Relaxed structures from a DFT study of interstitial Zn at the Ga core of the 90° Shockley partial in GaAs (F-43m)

They can include metastable forms and reference structures, such as a clean host or a free molecule. Learned potentials proposed many of the starting structures, and made any amorphous part.

The defect in the dipole's cell (As288Ga288Zn), relaxed in r2SCAN:
577
Lattice="19.6274 -19.6999 0.0151 21.968 19.6999 -0.0305 0 0 16.0337" pbc="T T T"
As 15.681 -13.532 0.013
Ga 18.003 -12.709 0.012
As 10.984 -10.251 0.026
As 17.971 -10.25 0.011
As 24.88 -10.244 0.002
Ga 20.29 -9.434 0.007
As 20.326 -6.976 0.009
As 27.201 -6.995 0.001
Ga 22.643 -6.156 0.004
Ga 29.504 -6.205 0.02
Ga 8.598 -6.123 0.024
Ga 15.704 -6.137 0.004
As 8.504 -3.667 0.025
As 15.84 -3.68 0.003
As 22.767 -3.695 0.003
As 29.561 -3.747 0.014
Ga 3.788 -2.874 0.009
Ga 18.198 -2.871 0.001
Ga 25.086 -2.866 -0.006
As 3.397 -0.426 0.046
As 18.554 -0.426 -0.005
Ga 1.071 0.413 0.003
As 35.446 2.826 0.005
As 21.152 2.87 -0.004
Ga 23.481 3.707 -0.006
Ga 37.757 3.711 -0.012
Ga 16.663 3.758 0
As 30.605 6.105 0.033
As 16.719 6.191 0.005
As 23.587 6.161 -0.002
Ga 19.012 6.993 -0.001
Ga 25.916 6.975 0.004
Ga 32.942 6.961 0.002
As 12.132 9.41 -0.013
As 19.024 9.438 0.003
As 25.949 9.435 0
Ga 14.429 10.203 0.026
Ga 21.32 10.262 -0.005
Ga 28.275 10.259 0.014
As 21.275 12.716 -0.009
As 28.245 12.723 -0.002
Ga 16.685 13.462 -0.009
Ga 23.577 13.538 -0.012
As 23.455 15.992 -0.024
Ga 18.844 16.797 -0.02
Ga 7.878 0.397 0.057
Ga 30.59 3.621 0.087
As 14.401 12.642 0.069
Ga 31.87 -3.018 0.216
Ga 13.968 0.63 0.259
As 32.428 -0.628 0.725
Ga 11.748 0.656 1.314
As 34.721 -0.618 1.743
Ga 12.181 -6.028 1.94
As 12.236 -3.558 1.873
Ga 24.334 0.424 1.933
As 10.987 2.944 1.893
Ga 8.701 7.004 1.944
As 16.98 -16.818 2.012
Ga 19.284 -15.985 2.015
As 19.17 -13.534 2.013
As 26.045 -13.52 1.992
Ga 14.474 -12.741 2.019
Ga 21.475 -12.714 2.01
As 14.468 -10.26 2.014
As 21.44 -10.26 2.009
As 28.305 -10.265 1.989
Ga 30.614 -9.513 2.002
Ga 9.82 -9.382 2.034
Ga 16.802 -9.43 2.017
Ga 23.742 -9.438 2.008
As 30.604 -7.085 2.009
As 16.84 -6.963 2.023
As 23.77 -6.985 2.007
As 9.829 -6.894 2.027
Ga 19.177 -6.153 2.014
Ga 26.074 -6.178 2.002
As 4.989 -3.68 2.023
As 19.309 -3.692 2.02
As 26.168 -3.721 1.999
Ga 35.103 -3.037 2.009
Ga 21.645 -2.861 2.004
Ga 28.47 -2.934 2.014
Ga 14.662 -2.82 1.978
As 28.793 -0.477 1.95
As 21.982 -0.412 1.985
Ga 4.536 0.448 2.034
Ga 17.535 0.413 2.028
Ga 39.266 0.429 1.972
As 4.215 2.894 1.995
As 17.733 2.872 2.005
As 24.643 2.871 1.988
Ga 34.157 3.576 2.01
Ga 6.487 3.735 1.964
Ga 20.033 3.699 2.004
Ga 27.014 3.669 1.999
Ga 13.23 3.836 1.964
As 27.092 6.138 2.002
As 34.104 6.076 1.997
As 20.135 6.154 2.004
As 13.278 6.25 2
Ga 29.44 6.945 2.043
Ga 15.584 6.99 2.01
Ga 22.441 6.985 2.003
As 15.583 9.423 2.026
As 22.471 9.442 2.002
As 29.466 9.431 2.018
Ga 17.873 10.241 2.009
Ga 24.785 10.266 2.003
As 17.829 12.688 2.008
As 24.751 12.725 1.997
Ga 20.113 13.522 1.997
Ga 27.068 13.558 2.003
As 19.997 15.975 1.984
Ga 22.275 16.815 1.981
As 21.95 19.272 1.984
Ga 32.888 -6.306 2.116
Ga 7.318 -2.841 2.088
As 15.253 -0.406 2.058
As 31.711 2.772 2.139
As 32.852 -3.875 2.24
As 6.896 -0.348 2.184
Ga 9.658 -1.038 2.527
Ga 31.035 0.397 2.455
As 11.942 -0.385 3.694
As 38.07 -0.431 3.915
Ga 27.649 0.405 3.904
Ga 35.689 0.415 3.881
Ga 9.867 3.802 3.919
As 9.848 6.231 3.941
As 20.433 -16.826 4.019
Ga 22.72 -15.988 4.025
As 15.678 -13.543 4.017
As 22.616 -13.54 4.017
Ga 18 -12.717 4.016
Ga 24.91 -12.727 4.008
As 10.984 -10.259 4.03
As 17.972 -10.259 4.015
As 24.866 -10.281 4.009
Ga 27.16 -9.483 3.998
Ga 13.306 -9.376 4.008
Ga 20.29 -9.441 4.013
As 20.328 -6.984 4.012
As 27.158 -7.049 4.006
As 13.319 -6.89 3.988
Ga 29.466 -6.337 4.012
Ga 22.641 -6.157 4.009
Ga 15.675 -6.104 4.024
Ga 8.647 -6.029 4.043
As 29.46 -3.922 4.002
As 36.232 -3.77 4.033
As 22.763 -3.701 4.004
As 15.773 -3.637 4.033
Ga 3.767 -2.881 4.023
Ga 18.156 -2.851 4.02
Ga 25.076 -2.878 3.999
Zn 11.225 -2.849 3.971
As 3.418 -0.426 4.02
As 25.352 -0.425 3.974
Ga 1.108 0.418 4.003
Ga 20.885 0.418 4.024
As 28.153 2.828 4.026
As 14.324 2.925 3.959
As 21.163 2.869 4.005
As 35.416 2.857 3.998
As 7.592 2.972 3.985
Ga 16.619 3.71 4.006
Ga 23.492 3.7 3.997
Ga 37.754 3.7 3.979
As 16.697 6.157 4.014
As 23.598 6.16 4.002
Ga 32.944 6.949 4.011
Ga 12.139 7.016 4.004
Ga 18.995 6.97 4.008
Ga 25.926 6.981 4.004
As 12.128 9.442 4.01
As 19.015 9.419 4.008
As 25.963 9.447 4.003
Ga 14.438 10.192 4.039
Ga 21.311 10.252 4.007
Ga 28.292 10.287 4.013
As 21.268 12.706 4.002
As 28.286 12.763 4.002
Ga 16.685 13.479 4.02
Ga 23.568 13.529 3.999
As 23.441 15.983 3.989
Ga 18.846 16.816 3.982
As 8.669 -3.539 4.067
As 18.541 -0.409 4.078
Ga 14.197 0.476 4.059
Ga 30.573 3.613 4.134
As 30.6 6.098 4.075
As 14.42 12.621 4.08
Ga 31.668 -3.046 4.244
Ga 8.075 0.575 4.267
As 31.155 -0.641 4.772
Ga 10.41 0.578 5.317
As 28.853 -0.625 5.763
As 34.775 -0.481 5.929
Ga 39.241 0.419 5.931
As 10.944 2.923 5.899
As 16.958 -16.825 6.018
Ga 19.27 -15.997 6.022
As 19.161 -13.542 6.023
As 26.049 -13.516 6.021
Ga 14.511 -12.699 6.02
Ga 21.468 -12.722 6.023
As 21.431 -10.267 6.02
As 28.309 -10.265 6.002
As 14.486 -10.233 6.008
Ga 30.609 -9.487 6.031
Ga 9.822 -9.392 6.037
Ga 16.817 -9.421 6.018
Ga 23.734 -9.449 6.011
As 30.602 -7.057 6.04
As 16.854 -6.962 6.012
As 23.756 -6.999 6.014
As 9.836 -6.907 6.036
Ga 19.187 -6.152 6.015
Ga 26.06 -6.208 6.012
Ga 12.189 -6.043 6.029
As 26.128 -3.761 6.012
As 4.972 -3.706 6.025
As 19.319 -3.697 6.01
As 12.245 -3.577 6.034
Ga 28.425 -3.029 5.987
Ga 7.283 -2.852 6.015
Ga 21.654 -2.867 6.011
Ga 35.076 -2.945 6.02
As 21.998 -0.42 6.02
Ga 4.485 0.413 6.037
Ga 24.313 0.436 6
As 4.237 2.875 6.006
As 17.711 2.865 6.016
As 24.626 2.881 6.01
Ga 6.506 3.741 6.014
Ga 13.241 3.717 5.977
Ga 20.026 3.687 6.008
Ga 26.981 3.698 6.004
Ga 34.236 3.692 6.04
As 20.129 6.146 6.012
As 13.259 6.165 5.993
As 27.081 6.158 6.016
As 34.157 6.153 6.013
Ga 8.71 6.997 5.964
Ga 15.559 6.959 6.02
Ga 22.439 6.974 6.007
As 15.574 9.4 6.04
As 22.469 9.432 6.009
As 29.459 9.448 6.025
Ga 17.868 10.219 6.014
Ga 24.783 10.253 6.008
As 17.836 12.665 6.012
As 24.744 12.711 6.003
Ga 20.113 13.526 6.004
Ga 27.059 13.539 6.001
As 19.998 15.984 5.991
Ga 22.279 16.822 5.993
As 21.962 19.281 5.97
Ga 32.897 -6.294 6.094
Ga 14.633 -2.797 6.072
As 6.768 -0.422 6.085
Ga 17.356 0.416 6.082
Ga 29.424 6.973 6.052
As 32.865 -3.86 6.174
As 14.972 -0.34 6.211
As 31.91 2.824 6.153
Ga 32.55 0.442 6.461
As 10.206 -0.408 7.622
Ga 10.835 -2.803 7.914
As 25.513 -0.425 7.94
Ga 27.904 0.416 7.899
Ga 35.927 0.391 7.885
Ga 9.875 3.764 7.928
As 20.435 -16.827 8.025
Ga 22.727 -16 8.024
As 15.681 -13.531 8.029
As 22.626 -13.543 8.023
Ga 18.003 -12.709 8.03
Ga 24.91 -12.69 8.014
As 10.985 -10.255 8.043
As 17.971 -10.25 8.027
As 24.881 -10.245 8.015
Ga 13.321 -9.421 8.023
Ga 20.29 -9.434 8.025
Ga 27.183 -9.443 8.006
As 13.363 -6.955 8.002
As 20.326 -6.976 8.024
As 27.201 -6.995 8.017
Ga 22.643 -6.156 8.021
Ga 29.503 -6.205 8.037
Ga 8.6 -6.12 8.037
Ga 15.707 -6.14 8.023
As 36.223 -3.797 8.006
As 8.507 -3.665 8.039
As 15.846 -3.683 8.021
As 22.767 -3.696 8.018
As 29.56 -3.747 8.03
Ga 3.798 -2.87 8.038
Ga 18.201 -2.872 8.024
Ga 25.086 -2.866 8.011
As 18.556 -0.428 8.028
As 38.22 -0.439 7.968
Ga 1.111 0.414 8.032
Ga 20.87 0.42 8.006
As 35.446 2.827 8.022
As 7.633 2.87 7.998
As 21.152 2.869 8.016
As 28.19 2.855 7.985
As 14.368 3.001 8.011
Ga 23.48 3.707 8.013
Ga 37.757 3.712 8.006
Ga 16.651 3.751 8.017
As 30.605 6.105 8.05
As 9.844 6.199 7.961
As 16.715 6.185 8.024
As 23.587 6.161 8.017
Ga 12.14 6.979 7.995
Ga 19.008 6.99 8.016
Ga 25.916 6.976 8.021
Ga 32.942 6.959 8.02
As 12.133 9.409 8.005
As 19.024 9.436 8.021
As 25.949 9.436 8.018
Ga 14.429 10.203 8.045
Ga 21.32 10.263 8.013
Ga 28.275 10.261 8.029
As 21.277 12.717 8.01
As 28.247 12.724 8.013
Ga 16.685 13.461 8.009
Ga 23.58 13.541 8.008
As 23.463 15.996 8
Ga 18.844 16.797 7.999
As 3.457 -0.416 8.08
Ga 7.921 0.39 8.065
Ga 30.589 3.62 8.104
As 14.401 12.641 8.087
Ga 31.869 -3.018 8.233
Ga 13.906 0.617 8.282
As 32.426 -0.629 8.741
Ga 11.654 0.599 9.303
As 34.718 -0.618 9.759
As 12.245 -3.573 9.885
As 10.977 2.92 9.908
As 16.984 -16.817 10.028
Ga 19.29 -15.986 10.031
As 19.173 -13.535 10.029
As 26.049 -13.514 10.005
Ga 14.475 -12.746 10.037
Ga 21.479 -12.718 10.025
As 14.472 -10.267 10.033
As 21.442 -10.263 10.024
As 28.306 -10.264 10.005
Ga 30.614 -9.512 10.019
Ga 16.805 -9.434 10.035
Ga 23.743 -9.44 10.023
As 30.604 -7.084 10.026
As 16.846 -6.966 10.04
As 23.771 -6.987 10.022
As 9.833 -6.899 10.038
Ga 19.182 -6.154 10.032
Ga 26.074 -6.179 10.018
Ga 12.186 -6.054 9.967
As 5.024 -3.672 10.045
As 19.316 -3.695 10.039
As 26.168 -3.722 10.015
Ga 35.101 -3.037 10.025
Ga 21.651 -2.862 10.022
Ga 28.47 -2.935 10.031
Ga 14.688 -2.815 10
As 28.793 -0.477 9.967
As 21.986 -0.414 10.005
Ga 24.337 0.424 9.951
Ga 39.273 0.43 9.986
As 4.241 2.866 10.014
As 17.723 2.867 10.022
As 24.645 2.871 10.006
Ga 34.157 3.575 10.027
Ga 6.495 3.745 9.977
Ga 20.026 3.697 10.022
Ga 27.015 3.67 10.016
Ga 13.216 3.818 9.986
As 27.093 6.139 10.019
As 34.104 6.073 10.014
As 13.272 6.236 10.019
As 20.132 6.152 10.021
Ga 8.706 7.004 9.961
Ga 15.577 6.982 10.028
Ga 22.439 6.986 10.021
As 15.581 9.417 10.044
As 22.473 9.444 10.02
As 29.466 9.432 10.034
Ga 17.87 10.238 10.026
Ga 24.788 10.27 10.02
As 17.829 12.685 10.025
As 24.76 12.73 10.015
Ga 20.113 13.521 10.015
Ga 27.08 13.567 10.02
As 19.999 15.975 10.003
Ga 22.278 16.814 10.001
As 21.96 19.272 9.997
Ga 9.822 -9.389 10.05
Ga 32.887 -6.305 10.133
Ga 7.351 -2.803 10.082
As 15.219 -0.402 10.078
Ga 4.653 0.417 10.073
Ga 17.509 0.409 10.05
Ga 29.44 6.946 10.06
As 7.039 -0.347 10.211
As 31.711 2.771 10.156
As 32.85 -3.874 10.256
Ga 31.035 0.396 10.472
As 11.758 -0.364 11.645
Ga 11.2 -2.757 11.937
As 38.067 -0.432 11.924
Ga 27.651 0.405 11.922
Ga 35.688 0.415 11.894
Ga 9.864 3.795 11.937
As 20.441 -16.826 12.034
Ga 22.734 -15.998 12.036
As 15.68 -13.546 12.033
As 22.62 -13.548 12.03
Ga 18.002 -12.719 12.031
Ga 24.912 -12.727 12.023
As 10.985 -10.263 12.047
As 17.975 -10.261 12.032
As 24.867 -10.281 12.025
Ga 27.161 -9.483 12.015
Ga 13.309 -9.389 12.027
Ga 20.293 -9.442 12.028
As 20.332 -6.986 12.029
As 27.158 -7.049 12.023
As 13.328 -6.901 12.007
Ga 29.466 -6.337 12.029
Ga 22.644 -6.159 12.025
Ga 15.685 -6.111 12.041
Ga 8.678 -6.005 12.049
As 29.459 -3.921 12.019
As 36.23 -3.771 12.049
As 22.768 -3.704 12.022
Ga 3.784 -2.882 12.036
Ga 18.168 -2.852 12.037
Ga 25.079 -2.879 12.017
As 3.445 -0.425 12.027
As 25.355 -0.426 11.992
Ga 1.126 0.419 12.008
Ga 20.884 0.418 12.04
As 28.154 2.828 12.043
As 14.292 2.869 11.972
As 21.163 2.87 12.02
As 35.417 2.857 12.014
As 7.58 2.99 12.008
Ga 16.587 3.682 12.019
Ga 23.493 3.702 12.013
Ga 37.755 3.698 11.994
As 16.684 6.137 12.029
As 9.849 6.227 11.957
As 23.601 6.164 12.018
Ga 32.945 6.946 12.028
Ga 12.138 7.014 12.02
Ga 18.984 6.959 12.024
Ga 25.93 6.988 12.02
As 12.128 9.441 12.027
As 19.011 9.412 12.025
As 25.972 9.457 12.02
Ga 21.309 10.248 12.023
Ga 28.304 10.301 12.03
As 21.27 12.704 12.018
As 28.308 12.785 12.019
Ga 16.684 13.479 12.036
Ga 23.571 13.53 12.015
As 23.453 15.984 12.005
Ga 18.843 16.816 11.997
As 15.786 -3.644 12.05
As 8.702 -3.497 12.054
As 18.536 -0.409 12.091
Ga 14.056 0.396 12.059
As 30.6 6.098 12.092
Ga 14.437 10.191 12.055
As 14.419 12.62 12.096
Ga 30.573 3.613 12.151
Ga 31.668 -3.046 12.261
Ga 8.064 0.599 12.306
As 31.156 -0.641 12.789
Ga 10.31 0.6 13.338
As 28.854 -0.625 13.781
As 34.776 -0.481 13.944
Ga 39.236 0.418 13.937
As 10.947 2.92 13.923
As 16.957 -16.826 14.032
Ga 19.269 -15.996 14.034
As 19.161 -13.542 14.038
As 26.046 -13.509 14.042
Ga 14.512 -12.703 14.037
Ga 21.468 -12.721 14.033
As 21.432 -10.267 14.035
As 28.309 -10.265 14.019
As 14.489 -10.237 14.026
Ga 30.609 -9.486 14.047
Ga 16.819 -9.424 14.034
Ga 23.735 -9.45 14.029
As 16.858 -6.964 14.031
As 23.757 -7 14.032
Ga 19.191 -6.154 14.032
Ga 26.061 -6.208 14.029
Ga 12.181 -6.054 14.031
As 26.129 -3.761 14.03
As 4.994 -3.704 14.035
As 19.325 -3.699 14.028
As 12.235 -3.565 14.022
Ga 28.426 -3.029 14.004
Ga 21.659 -2.868 14.027
Ga 35.075 -2.945 14.036
Ga 7.306 -2.829 14.038
As 22 -0.421 14.033
Ga 24.315 0.437 14.015
As 4.234 2.876 14.031
As 17.706 2.864 14.028
As 24.627 2.881 14.026
Ga 13.238 3.713 13.983
Ga 20.022 3.686 14.021
Ga 26.982 3.699 14.02
Ga 6.5 3.752 14.035
As 20.128 6.146 14.026
As 13.259 6.162 14.008
As 27.082 6.159 14.032
As 34.158 6.153 14.031
Ga 8.711 6.997 13.978
Ga 15.557 6.957 14.034
Ga 22.438 6.974 14.022
As 22.47 9.432 14.024
As 29.46 9.45 14.043
Ga 17.867 10.218 14.029
Ga 24.785 10.255 14.023
As 17.835 12.663 14.027
As 24.749 12.713 14.018
Ga 20.112 13.525 14.019
Ga 27.065 13.542 14.017
As 19.996 15.983 14.005
Ga 22.276 16.821 14.003
As 21.954 19.28 13.966
Ga 9.822 -9.393 14.051
As 30.601 -7.056 14.056
As 9.832 -6.904 14.051
Ga 32.896 -6.293 14.11
Ga 14.648 -2.791 14.079
As 6.745 -0.415 14.107
Ga 4.463 0.412 14.068
Ga 17.342 0.418 14.086
Ga 34.236 3.691 14.056
Ga 29.425 6.974 14.068
As 15.573 9.399 14.056
As 32.864 -3.86 14.191
As 14.95 -0.338 14.202
As 31.911 2.823 14.17
Ga 32.551 0.441 14.478
As 10.219 -0.381 15.7
Ga 27.903 0.417 15.916
Ga 35.928 0.39 15.9
Ga 9.877 3.768 15.94
As 20.424 -16.826 16.04
Ga 22.712 -15.986 16.035
As 22.62 -13.534 16.037
Ga 24.907 -12.688 16.035
Ga 13.319 -9.415 16.033
Ga 27.182 -9.443 16.023
As 13.357 -6.946 16.013
As 36.223 -3.797 16.022
Ga 10.84 -2.805 15.95
As 25.513 -0.424 15.956
As 38.223 -0.438 15.981
Ga 20.87 0.421 16.015
As 7.632 2.877 16.018
As 28.19 2.855 16.001
As 14.379 3.017 16.021
As 9.842 6.202 15.978
Ga 12.14 6.98 16.008
